Relaxed structures: CuIn3P2Te2

In CuIn3P2Te2, one P atom in 8 was replaced by Si, S or Ge. All runs used one cell of 32 atoms, in which the atoms and the lattice relaxed.

CuIn3P2Te2 (P-4m2), relaxed in SG4 (VASP):
{"group": "P-4m2", "cell": {"a": 4.256, "c": 12.064}, "sites": [["Cu", "1a", 0, 0, 0], ["In", "1d", 0, 0, 0.5], ["In", "2f", 0.5, 0.5, 0.2639], ["P", "2g", 0, 0.5, 0.3816], ["Te", "2g", 0, 0.5, 0.886]]}

CuIn3P2Te2 (P-4m2), relaxed in r2SCAN+D3(BJ) (our DFT code):
{"group": "P-4m2", "cell": {"a": 4.264, "c": 12.108}, "sites": [["Cu", "1a", 0, 0, 0], ["In", "1d", 0, 0, 0.5], ["In", "2f", 0.5, 0.5, 0.2641], ["P", "2g", 0, 0.5, 0.3818], ["Te", "2g", 0, 0.5, 0.8843]]}

CuIn3P2Te2 (P-4m2), relaxed in optB88-vdW (CP2K):
{"group": "P-4m2", "cell": {"a": 4.352, "c": 12.372}, "sites": [["Cu", "1a", 0, 0, 0], ["In", "1d", 0, 0, 0.5], ["In", "2f", 0.5, 0.5, 0.2651], ["P", "2g", 0, 0.5, 0.3823], ["Te", "2g", 0, 0.5, 0.8835]]}

Si substituting for P in CuIn3P2Te2 (P-4m2), 1 in 8, relaxed in r2SCAN (our DFT code):
32
Lattice="0 8.5562 0 -8.548 0 0 4.274 4.2781 12.2734" pbc="T T T"
Cu 0 4.296 0.031
Cu 0 8.538 0.031
Te -6.386 4.29 1.416
Te -2.162 4.29 1.416
Te -6.386 8.545 1.416
Te -2.162 8.545 1.416
In -6.434 2.139 3.262
In -2.114 2.139 3.262
In -6.426 6.417 3.268
In -2.122 6.417 3.268
P -4.274 2.139 4.656
Si 0 2.139 4.689
P -4.274 6.417 4.687
P 0 6.417 4.72
In -4.274 4.266 6.127
In 0 4.254 6.129
In -4.274 8.568 6.127
In 0 8.581 6.129
P -2.149 4.301 7.599
P 2.149 4.301 7.599
P -2.149 8.533 7.599
P 2.149 8.533 7.599
In -2.171 6.417 9.04
In 2.171 6.417 9.04
In -2.154 10.695 8.987
In 2.154 10.695 8.987
Te 0 6.417 10.844
Te -4.274 10.695 10.846
Te 0 10.695 10.798
Te -4.274 6.417 10.912
Cu 0 8.572 12.236
Cu 0 12.819 12.236

Si substituting for P in CuIn3P2Te2 (P-4m2), 1 in 8, relaxed in PBEsol (our DFT code):
32
Lattice="0 8.5014 0 -8.4959 0 0 4.2479 4.2507 12.1793" pbc="T T T"
Cu 0 4.271 0.033
Cu 0 8.481 0.033
Te -6.346 4.262 1.382
Te -2.149 4.262 1.382
Te -6.346 8.49 1.382
Te -2.149 8.49 1.382
In -6.393 2.125 3.224
In -2.103 2.125 3.224
In -6.387 6.376 3.234
In -2.109 6.376 3.234
P -4.248 2.125 4.613
Si 0 2.125 4.648
P -4.248 6.376 4.646
P 0 6.376 4.68
In -4.248 4.238 6.08
In 0 4.229 6.086
In -4.248 8.514 6.08
In 0 8.523 6.086
P -2.135 4.274 7.544
P 2.135 4.274 7.544
P -2.135 8.478 7.544
P 2.135 8.478 7.544
In -2.142 10.627 8.927
In 2.142 10.627 8.927
In -2.161 6.376 8.983
In 2.161 6.376 8.983
Te 0 10.627 10.737
Te 0 6.376 10.783
Te -4.248 10.627 10.787
Te -4.248 6.376 10.857
Cu 0 8.517 12.139
Cu 0 12.736 12.139

Si substituting for P in CuIn3P2Te2 (P-4m2), 1 in 8, relaxed in SG4 (VASP):
32
Lattice="0 8.4885 0 -8.4805 0 0 4.2402 4.2442 12.1673" pbc="T T T"
Cu 0 4.267 0.036
Cu 0 8.466 0.036
Te -6.333 4.257 1.383
Te -2.148 4.257 1.383
Te -6.333 8.476 1.383
Te -2.148 8.476 1.383
In -6.382 2.122 3.223
In -2.099 2.122 3.223
In -6.376 6.366 3.237
In -2.104 6.366 3.237
P -4.24 2.122 4.609
Si 0 2.122 4.646
P -4.24 6.366 4.644
P 0 6.366 4.68
In -4.24 4.231 6.072
In 0 4.222 6.082
In -4.24 8.502 6.072
In 0 8.51 6.082
P -2.133 4.269 7.535
P 2.133 4.269 7.535
P -2.133 8.463 7.535
P 2.133 8.463 7.535
In -2.139 10.611 8.91
In 2.139 10.611 8.91
In -2.161 6.366 8.972
In 2.161 6.366 8.972
Te 0 10.611 10.72
Te 0 6.366 10.769
Te -4.24 10.611 10.774
Te -4.24 6.366 10.851
Cu 0 8.505 12.124
Cu 0 12.716 12.124

Si substituting for P in CuIn3P2Te2 (P-4m2), 1 in 8, relaxed in r2SCAN+D3(BJ) (our DFT code):
32
Lattice="0 8.5124 0 -8.4987 0 0 4.2494 4.2562 12.2128" pbc="T T T"
Cu 0 4.275 0.033
Cu 0 8.493 0.033
Te -6.348 4.269 1.406
Te -2.151 4.269 1.406
Te -6.348 8.5 1.406
Te -2.151 8.5 1.406
In -6.397 2.128 3.242
In -2.102 2.128 3.242
In -6.39 6.384 3.251
In -2.109 6.384 3.251
P -4.249 2.128 4.631
Si 0 2.128 4.665
P -4.249 6.384 4.663
P 0 6.384 4.697
In -4.249 4.244 6.096
In 0 4.232 6.101
In -4.249 8.524 6.096
In 0 8.537 6.101
P -2.137 4.28 7.563
P 2.137 4.28 7.563
P -2.137 8.489 7.563
P 2.137 8.489 7.563
In -2.143 10.64 8.943
In 2.143 10.64 8.943
In -2.161 6.384 8.998
In 2.161 6.384 8.998
Te 0 10.64 10.746
Te 0 6.384 10.793
Te -4.249 10.64 10.796
Te -4.249 6.384 10.866
Cu 0 8.528 12.172
Cu 0 12.753 12.172

Si substituting for P in CuIn3P2Te2 (P-4m2), 1 in 8, relaxed in HSE06 (our DFT code):
32
Lattice="0 8.5497 0 -8.5388 0 0 4.2694 4.2749 12.32" pbc="T T T"
Cu 0 4.296 0.031
Cu 0 8.529 0.031
Te -6.377 4.288 1.452
Te -2.162 4.288 1.452
Te -6.377 8.536 1.452
Te -2.162 8.536 1.452
In -6.424 2.137 3.275
In -2.114 2.137 3.275
In -6.418 6.412 3.291
In -2.12 6.412 3.291
P -4.269 2.137 4.682
Si 0 2.137 4.714
P -4.269 6.412 4.711
P 0 6.412 4.742
In -4.269 4.264 6.152
In 0 4.254 6.157
In -4.269 8.56 6.152
In 0 8.57 6.157
P -2.147 4.298 7.624
P 2.147 4.298 7.624
P -2.147 8.526 7.624
P 2.147 8.526 7.624
In -2.152 10.687 9.013
In 2.152 10.687 9.013
In -2.169 6.412 9.068
In 2.169 6.412 9.068
Te 0 10.687 10.806
Te -4.269 6.412 10.926
Te 0 6.412 10.857
Te -4.269 10.687 10.855
Cu 0 8.567 12.276
Cu 0 12.807 12.276

Si substituting for P in CuIn3P2Te2 (P-4m2), 1 in 8, relaxed in optB88-vdW (CP2K):
32
Lattice="0 8.6881 0 -8.6773 0 0 4.3387 4.344 12.4766" pbc="T T T"
Cu 0 4.364 0.03
Cu 0 8.669 0.03
Te -6.483 4.355 1.449
Te -2.194 4.355 1.449
Te -6.483 8.677 1.449
Te -2.194 8.677 1.449
In -6.534 2.172 3.329
In -2.143 2.172 3.329
In -6.524 6.516 3.334
In -2.154 6.516 3.334
P -4.339 2.172 4.736
Si 0 2.172 4.771
P -4.339 6.516 4.772
P 0 6.516 4.807
In -4.339 4.331 6.23
In 0 4.315 6.227
In -4.339 8.701 6.23
In 0 8.717 6.227
P -2.179 4.367 7.717
P 2.179 4.367 7.717
P -2.179 8.665 7.717
P 2.179 8.665 7.717
In -2.189 10.86 9.125
In 2.189 10.86 9.125
In -2.202 6.516 9.178
In 2.202 6.516 9.178
Te 0 6.516 11.018
Te -4.339 10.86 11.019
Te 0 10.86 10.968
Te -4.339 6.516 11.083
Cu 0 8.706 12.439
Cu 0 13.014 12.439

S substituting for P in CuIn3P2Te2 (P-4m2), 1 in 8, relaxed in r2SCAN (our DFT code):
32
Lattice="0 8.6274 0 -8.6145 0 0 4.3072 4.3137 12.1559" pbc="T T T"
Cu -4.307 0.007 0.004
Cu -4.307 4.307 0.004
Te -6.469 4.318 1.398
Te -2.146 4.318 1.398
Te -6.469 8.623 1.398
Te -2.146 8.623 1.398
In -6.395 2.157 3.186
In -2.219 2.157 3.186
In -6.442 6.471 3.202
In -2.172 6.471 3.202
P -4.307 6.471 4.646
P 0 6.471 4.602
P -4.307 2.157 4.683
S 0 2.157 4.651
In -4.307 4.328 6.089
In 0 4.382 6.103
In -4.307 8.613 6.089
In 0 8.559 6.103
P -2.151 4.31 7.516
P 2.151 4.31 7.516
P -2.151 8.631 7.516
P 2.151 8.631 7.516
In -2.154 6.471 8.947
In 2.154 6.471 8.947
In -2.143 10.784 8.95
In 2.143 10.784 8.95
Te -4.307 10.784 10.745
Te -4.307 6.471 10.756
Te 0 6.471 10.751
Te 0 10.784 10.768
Cu -4.307 4.313 12.138
Cu -4.307 8.628 12.138

S substituting for P in CuIn3P2Te2 (P-4m2), 1 in 8, relaxed in PBEsol (our DFT code):
32
Lattice="0 8.5766 0 -8.5651 0 0 4.2825 4.2883 12.0573" pbc="T T T"
Cu -4.283 0.009 0.008
Cu -4.283 4.279 0.008
Te -6.433 4.292 1.361
Te -2.132 4.292 1.361
Te -6.433 8.573 1.361
Te -2.132 8.573 1.361
In -6.359 2.144 3.15
In -2.206 2.144 3.15
In -6.404 6.432 3.166
In -2.161 6.432 3.166
P -4.283 2.144 4.643
S 0 2.144 4.607
P -4.283 6.432 4.603
P 0 6.432 4.556
In -4.283 4.304 6.04
In -4.283 8.561 6.04
In 0 4.356 6.054
In 0 8.509 6.054
P -2.139 4.282 7.461
P 2.139 4.282 7.461
P -2.139 8.583 7.461
P 2.139 8.583 7.461
In -2.136 6.432 8.878
In 2.136 6.432 8.878
In -2.128 10.721 8.892
In 2.128 10.721 8.892
Te -4.283 6.432 10.683
Te 0 6.432 10.689
Te -4.283 10.721 10.684
Te 0 10.721 10.713
Cu -4.283 4.29 12.037
Cu -4.283 8.575 12.037

S substituting for P in CuIn3P2Te2 (P-4m2), 1 in 8, relaxed in SG4 (VASP):
32
Lattice="0 8.567 0 -8.554 0 0 4.277 4.2835 12.0317" pbc="T T T"
Cu -4.277 0.01 0.009
Cu -4.277 4.274 0.009
Te -6.426 4.286 1.36
Te -2.128 4.286 1.36
Te -6.426 8.564 1.36
Te -2.128 8.564 1.36
In -6.349 2.142 3.151
In -2.205 2.142 3.151
In -6.395 6.425 3.163
In -2.159 6.425 3.163
P 0 6.425 4.547
P -4.277 2.142 4.639
S 0 2.142 4.599
P -4.277 6.425 4.596
In -4.277 4.301 6.029
In 0 4.352 6.038
In -4.277 8.55 6.029
In 0 8.499 6.038
P -2.135 4.278 7.443
P 2.135 4.278 7.443
P -2.135 8.573 7.443
P 2.135 8.573 7.443
In -2.134 6.425 8.854
In 2.134 6.425 8.854
In -2.124 10.709 8.868
In 2.124 10.709 8.868
Te -4.277 6.425 10.659
Te 0 6.425 10.664
Te -4.277 10.709 10.658
Te 0 10.709 10.69
Cu -4.277 4.285 12.01
Cu -4.277 8.565 12.01

S substituting for P in CuIn3P2Te2 (P-4m2), 1 in 8, relaxed in r2SCAN+D3(BJ) (our DFT code):
32
Lattice="0 8.5802 0 -8.5711 0 0 4.2856 4.2901 12.0882" pbc="T T T"
Cu -4.286 0.007 0.004
Cu -4.286 4.283 0.004
Te -6.436 4.293 1.388
Te -2.135 4.293 1.388
Te -6.436 8.577 1.388
Te -2.135 8.577 1.388
In -6.365 2.145 3.172
In -2.206 2.145 3.172
In -6.409 6.435 3.183
In -2.162 6.435 3.183
S 0 2.145 4.624
P -4.286 6.435 4.62
P 0 6.435 4.574
P -4.286 2.145 4.657
In -4.286 4.304 6.056
In 0 4.357 6.066
In 0 8.513 6.066
In -4.286 8.566 6.056
P -2.139 4.287 7.474
P 2.139 4.287 7.474
P -2.139 8.583 7.474
P 2.139 8.583 7.474
In -2.144 6.435 8.898
In 2.144 6.435 8.898
In -2.131 10.725 8.901
In 2.131 10.725 8.901
Te -4.286 6.435 10.699
Te 0 6.435 10.693
Te -4.286 10.725 10.686
Te 0 10.725 10.711
Cu -4.286 4.289 12.072
Cu -4.286 8.582 12.072

S substituting for P in CuIn3P2Te2 (P-4m2), 1 in 8, relaxed in optB88-vdW (CP2K):
32
Lattice="0 8.7611 0 -8.7509 0 0 4.3754 4.3805 12.3477" pbc="T T T"
Cu -4.375 0.009 0.005
Cu -4.375 4.372 0.005
Te -6.572 4.384 1.423
Te -2.178 4.384 1.423
Te -6.572 8.758 1.423
Te -2.178 8.758 1.423
In -6.494 2.19 3.243
In -2.257 2.19 3.243
In -6.541 6.571 3.259
In -2.21 6.571 3.259
S 0 2.19 4.729
P -4.375 6.571 4.722
P 0 6.571 4.671
P -4.375 2.19 4.767
In -4.375 4.398 6.186
In 0 4.451 6.203
In -4.375 8.744 6.186
In 0 8.691 6.203
P -2.186 4.373 7.631
P 2.186 4.373 7.631
P -2.186 8.769 7.631
P 2.186 8.769 7.631
In -2.184 6.571 9.073
In 2.184 6.571 9.073
In -2.177 10.951 9.087
In 2.177 10.951 9.087
Te -4.375 6.571 10.911
Te 0 6.571 10.914
Te -4.375 10.951 10.914
Te 0 10.951 10.937
Cu -4.375 4.383 12.333
Cu -4.375 8.758 12.333

Ge substituting for P in CuIn3P2Te2 (P-4m2), 1 in 8, relaxed in r2SCAN (our DFT code):
32
Lattice="0 8.5679 0 -8.5526 0 0 4.2763 4.2839 12.2842" pbc="T T T"
Cu 0 4.307 0.034
Cu 0 8.545 0.034
Te -6.385 4.302 1.412
Te -2.167 4.302 1.412
Te -6.385 8.55 1.412
Te -2.167 8.55 1.412
In -6.42 2.142 3.245
In -2.133 2.142 3.245
In -6.427 6.426 3.27
In -2.125 6.426 3.27
P -4.276 2.142 4.665
Ge 0 2.142 4.696
P -4.276 6.426 4.691
P 0 6.426 4.719
In -4.276 4.275 6.133
In -4.276 8.577 6.133
In 0 4.28 6.152
In 0 8.572 6.152
P -2.155 4.311 7.611
P 2.155 4.311 7.611
P -2.155 8.541 7.611
P 2.155 8.541 7.611
In -2.157 10.71 8.993
In 2.157 10.71 8.993
In -2.18 6.426 9.057
In 2.18 6.426 9.057
Te 0 10.71 10.799
Te -4.276 6.426 10.936
Te 0 6.426 10.852
Te -4.276 10.71 10.854
Cu 0 8.586 12.236
Cu 0 12.834 12.236

Ge substituting for P in CuIn3P2Te2 (P-4m2), 1 in 8, relaxed in PBEsol (our DFT code):
32
Lattice="0 8.5134 0 -8.5037 0 0 4.2518 4.2567 12.1891" pbc="T T T"
Cu 0 4.282 0.033
Cu 0 8.488 0.033
Te -6.349 4.275 1.377
Te -2.155 4.275 1.377
Te -6.349 8.495 1.377
Te -2.155 8.495 1.377
In -6.38 2.128 3.207
In -2.124 2.128 3.207
In -6.39 6.385 3.236
In -2.114 6.385 3.236
P -4.252 2.128 4.622
Ge 0 2.128 4.654
P -4.252 6.385 4.651
P 0 6.385 4.678
In -4.252 4.247 6.085
In 0 4.256 6.11
In -4.252 8.523 6.085
In 0 8.514 6.11
P -2.142 4.285 7.556
P 2.142 4.285 7.556
P -2.142 8.485 7.556
P 2.142 8.485 7.556
In -2.145 10.642 8.932
In 2.145 10.642 8.932
In -2.171 6.385 9
In 2.171 6.385 9
Te 0 10.642 10.737
Te 0 6.385 10.79
Te -4.252 10.642 10.793
Te -4.252 6.385 10.879
Cu 0 8.532 12.14
Cu 0 12.752 12.14

Ge substituting for P in CuIn3P2Te2 (P-4m2), 1 in 8, relaxed in SG4 (VASP):
32
Lattice="0 8.5017 0 -8.4869 0 0 4.2434 4.2508 12.1786" pbc="T T T"
Cu 0 4.279 0.037
Cu 0 8.474 0.037
Te -6.334 4.271 1.378
Te -2.153 4.271 1.378
Te -6.334 8.481 1.378
Te -2.153 8.481 1.378
In -6.367 2.125 3.205
In -2.12 2.125 3.205
In -6.378 6.376 3.24
In -2.109 6.376 3.24
P -4.243 2.125 4.619
P -4.243 6.376 4.649
Ge 0 2.125 4.655
P 0 6.376 4.678
In -4.243 4.24 6.077
In 0 4.252 6.108
In -4.243 8.512 6.077
In 0 8.5 6.108
P -2.14 4.281 7.549
P 2.14 4.281 7.549
P -2.14 8.472 7.549
P 2.14 8.472 7.549
In -2.142 10.627 8.916
In 2.142 10.627 8.916
In -2.172 6.376 8.991
In 2.172 6.376 8.991
Te 0 10.627 10.72
Te 0 6.376 10.778
Te -4.243 10.627 10.781
Te -4.243 6.376 10.877
Cu 0 4.232 12.123
Cu 0 8.521 12.123

Ge substituting for P in CuIn3P2Te2 (P-4m2), 1 in 8, relaxed in r2SCAN+D3(BJ) (our DFT code):
32
Lattice="0 8.5222 0 -8.5052 0 0 4.2526 4.2611 12.2215" pbc="T T T"
Cu 0 4.285 0.034
Cu 0 8.498 0.034
Te -6.349 4.28 1.402
Te -2.156 4.28 1.402
Te -6.349 8.503 1.402
Te -2.156 8.503 1.402
In -6.385 2.131 3.225
In -2.121 2.131 3.225
In -6.392 6.392 3.253
In -2.113 6.392 3.253
P -4.253 2.131 4.639
Ge 0 2.131 4.672
P -4.253 6.392 4.667
P 0 6.392 4.696
In -4.253 4.252 6.1
In 0 4.257 6.123
In -4.253 8.532 6.1
In 0 8.527 6.123
P -2.143 4.289 7.574
P 2.143 4.289 7.574
P -2.143 8.494 7.574
P 2.143 8.494 7.574
In -2.146 10.653 8.947
In 2.146 10.653 8.947
In -2.17 6.392 9.014
In 2.17 6.392 9.014
Te 0 10.653 10.745
Te 0 6.392 10.8
Te -4.253 10.653 10.801
Te -4.253 6.392 10.886
Cu 0 8.541 12.171
Cu 0 12.765 12.171

Ge substituting for P in CuIn3P2Te2 (P-4m2), 1 in 8, relaxed in HSE06 (our DFT code):
32
Lattice="0 8.5589 0 -8.5508 0 0 4.2754 4.2795 12.3263" pbc="T T T"
Cu 0 4.305 0.033
Cu 0 8.533 0.033
Te -6.382 4.3 1.446
Te -2.168 4.3 1.446
Te -6.382 8.538 1.446
Te -2.168 8.538 1.446
In -6.413 2.14 3.254
In -2.138 2.14 3.254
In -6.425 6.419 3.292
In -2.126 6.419 3.292
P -4.275 2.14 4.688
Ge 0 2.14 4.719
P -4.275 6.419 4.713
P 0 6.419 4.74
In -4.275 4.272 6.156
In 0 4.281 6.18
In -4.275 8.566 6.156
In 0 8.558 6.18
P -2.156 4.307 7.634
P 2.156 4.307 7.634
P -2.156 8.531 7.634
P 2.156 8.531 7.634
In -2.156 10.699 9.017
In 2.156 10.699 9.017
In -2.179 6.419 9.083
In 2.179 6.419 9.083
Te 0 10.699 10.803
Te -4.275 6.419 10.945
Te 0 6.419 10.861
Te -4.275 10.699 10.858
Cu 0 8.579 12.274
Cu 0 12.818 12.274

Ge substituting for P in CuIn3P2Te2 (P-4m2), 1 in 8, relaxed in optB88-vdW (CP2K):
32
Lattice="0 8.7059 0 -8.6855 0 0 4.3427 4.353 12.4898" pbc="T T T"
Cu 0 4.381 0.04
Cu 0 8.678 0.04
Te -6.48 4.373 1.443
Te -2.205 4.373 1.443
Te -6.48 8.686 1.443
Te -2.205 8.686 1.443
In -6.516 2.176 3.306
In -2.169 2.176 3.306
In -6.525 6.529 3.336
In -2.16 6.529 3.336
P -4.343 2.176 4.748
Ge 0 2.176 4.784
P -4.343 6.529 4.778
P 0 6.529 4.804
In -4.343 4.343 6.236
In -4.343 8.716 6.236
In 0 4.354 6.26
In 0 8.705 6.26
P -2.189 4.382 7.734
P 2.189 4.382 7.734
P -2.189 8.677 7.734
P 2.189 8.677 7.734
In -2.195 10.882 9.132
In 2.195 10.882 9.132
In -2.221 6.529 9.201
In 2.221 6.529 9.201
Te 0 6.529 11.022
Te -4.343 10.882 11.03
Te 0 10.882 10.964
Te -4.343 6.529 11.121
Cu 0 4.334 12.428
Cu 0 8.725 12.428
